Relaxed structures from a DFT study of the etch step (*Si)2(*SiH)SiH + H(g) → (*Si)(*SiH)SiH2 + *Si (H• breaking the Si-Si back bond; doped with As; As in place of a subsurface Si, two bonds from the site) on Si(100)-(2×1), with one H on each dimer atom

They can include metastable forms, forms that only their symmetry keeps from distorting, and reference structures, such as a clean host or a free molecule. Many lattices were held, and may come from another functional. Learned potentials proposed many of the starting structures, and made any amorphous part.

A slab (1 As, 25 H and 55 Si atoms), relaxed in r2SCAN+rVV10 with the first 32 atoms held:
81
Lattice="10.8715 0 0 0 10.8715 0 0 0 25" pbc="T T F"
H 0.806 0.806 6.005
H 6.239 0.804 6
H 1.912 1.912 6.005
H 7.35 1.914 6
H 3.524 3.524 6.005
H 8.957 3.522 6
H 4.63 4.63 6.005
H 10.068 4.632 6
H 0.804 6.239 6
H 6.242 6.242 6.005
H 7.348 7.348 6.005
H 1.914 7.35 6
H 3.522 8.957 6
H 8.959 8.959 6.005
H 4.632 10.068 6
H 10.066 10.066 6.005
Si 0 0 6.928
Si 5.436 0 6.928
Si 2.718 2.718 6.928
Si 8.154 2.718 6.928
Si 0 5.436 6.928
Si 5.436 5.436 6.928
Si 2.718 8.154 6.928
Si 8.154 8.154 6.928
Si 4.077 1.359 8.287
Si 9.513 1.359 8.287
Si 1.359 4.077 8.287
Si 6.795 4.077 8.287
Si 4.077 6.795 8.287
Si 9.513 6.795 8.287
Si 1.359 9.513 8.287
Si 6.795 9.513 8.287
Si 8.129 0.022 9.639
Si 5.464 2.689 9.639
Si 10.855 2.74 9.649
Si 8.196 5.393 9.646
Si 2.681 5.473 9.644
Si 0.027 8.12 9.642
Si 5.399 8.185 9.638
Si 2.737 10.862 9.64
Si 1.368 1.373 10.937
Si 4.036 4.043 10.893
Si 6.82 6.811 10.879
Si 9.51 9.502 10.902
Si 6.787 1.351 11.078
Si 9.544 4.08 11.107
Si 1.364 6.806 11.103
Si 4.063 9.523 11.068
As 5.381 5.47 12.23
Si 8.154 8.151 12.239
Si 10.866 10.858 12.221
Si 2.715 2.73 12.3
Si 8.146 2.715 12.459
Si 0.037 5.435 12.534
Si 2.765 8.141 12.472
Si 5.43 10.856 12.472
Si 9.545 1.244 13.701
Si 4.006 1.4 13.739
Si 6.709 4.144 13.721
Si 9.43 6.864 13.731
Si 6.838 9.407 13.72
Si 1.288 9.564 13.697
Si 1.432 3.979 13.83
Si 3.975 6.596 13.826
Si 2.18 0.482 14.935
Si 0.44 2.148 14.927
Si 7.601 5.967 14.915
Si 5.846 7.617 14.867
Si 10.359 8.662 14.929
Si 8.628 10.337 14.923
Si 5.002 3.13 14.986
Si 3.047 4.375 15.522
H 2.552 0.099 16.328
H 0.04 2.49 16.322
H 5.613 2.62 16.25
H 7.943 5.54 16.303
H 5.519 7.991 16.276
H 10.734 8.289 16.325
H 8.265 10.731 16.316
H 3.082 5.544 16.438
H 2.552 3.284 16.472

A slab (1 As, 25 H and 55 Si atoms), relaxed in r2SCAN+rVV10 with the first 32 atoms held:
81
Lattice="10.8715 0 0 0 10.8715 0 0 0 25" pbc="T T F"
H 0.806 0.806 6.006
H 6.239 0.804 6
H 1.912 1.912 6.006
H 7.35 1.914 6
H 3.524 3.524 6.006
H 8.957 3.522 6
H 4.63 4.63 6.006
H 10.068 4.632 6
H 0.804 6.239 6
H 6.242 6.242 6.006
H 7.348 7.348 6.006
H 1.914 7.35 6
H 3.522 8.957 6
H 8.959 8.959 6.006
H 4.632 10.068 6
H 10.066 10.066 6.006
Si 0 0 6.928
Si 5.436 0 6.928
Si 2.718 2.718 6.928
Si 8.154 2.718 6.928
Si 0 5.436 6.928
Si 5.436 5.436 6.928
Si 2.718 8.154 6.928
Si 8.154 8.154 6.928
Si 4.077 1.359 8.287
Si 9.513 1.359 8.287
Si 1.359 4.077 8.287
Si 6.795 4.077 8.287
Si 4.077 6.795 8.287
Si 9.513 6.795 8.287
Si 1.359 9.513 8.287
Si 6.795 9.513 8.287
Si 8.13 0.022 9.64
Si 5.465 2.689 9.639
Si 8.198 5.393 9.647
Si 2.68 5.473 9.645
Si 0.027 8.119 9.643
Si 5.4 8.185 9.638
Si 2.737 10.864 9.641
Si 10.855 2.74 9.65
Si 1.368 1.375 10.94
Si 4.037 4.043 10.892
Si 6.823 6.811 10.879
Si 9.511 9.502 10.902
Si 6.788 1.352 11.078
Si 9.546 4.08 11.111
Si 1.365 6.806 11.105
Si 4.064 9.525 11.067
As 5.38 5.472 12.227
Si 8.155 8.151 12.241
Si 10.866 10.858 12.221
Si 2.717 2.73 12.302
Si 8.145 2.717 12.461
Si 0.04 5.435 12.541
Si 2.767 8.143 12.47
Si 5.433 10.855 12.471
Si 9.542 1.241 13.701
Si 4.007 1.397 13.738
Si 6.705 4.147 13.722
Si 9.43 6.864 13.735
Si 6.837 9.405 13.721
Si 1.288 9.562 13.697
Si 1.436 3.975 13.837
Si 3.971 6.594 13.82
Si 2.181 0.479 14.934
Si 0.438 2.143 14.926
Si 7.597 5.969 14.916
Si 5.839 7.616 14.865
Si 10.359 8.662 14.931
Si 8.626 10.335 14.927
Si 5.003 3.122 14.989
Si 3.041 4.349 15.545
H 5.623 2.608 16.248
H 2.554 0.096 16.327
H 0.038 2.48 16.322
H 7.936 5.542 16.305
H 5.513 7.993 16.274
H 10.737 8.29 16.326
H 8.264 10.732 16.319
H 3.088 5.539 16.431
H 2.549 3.278 16.511
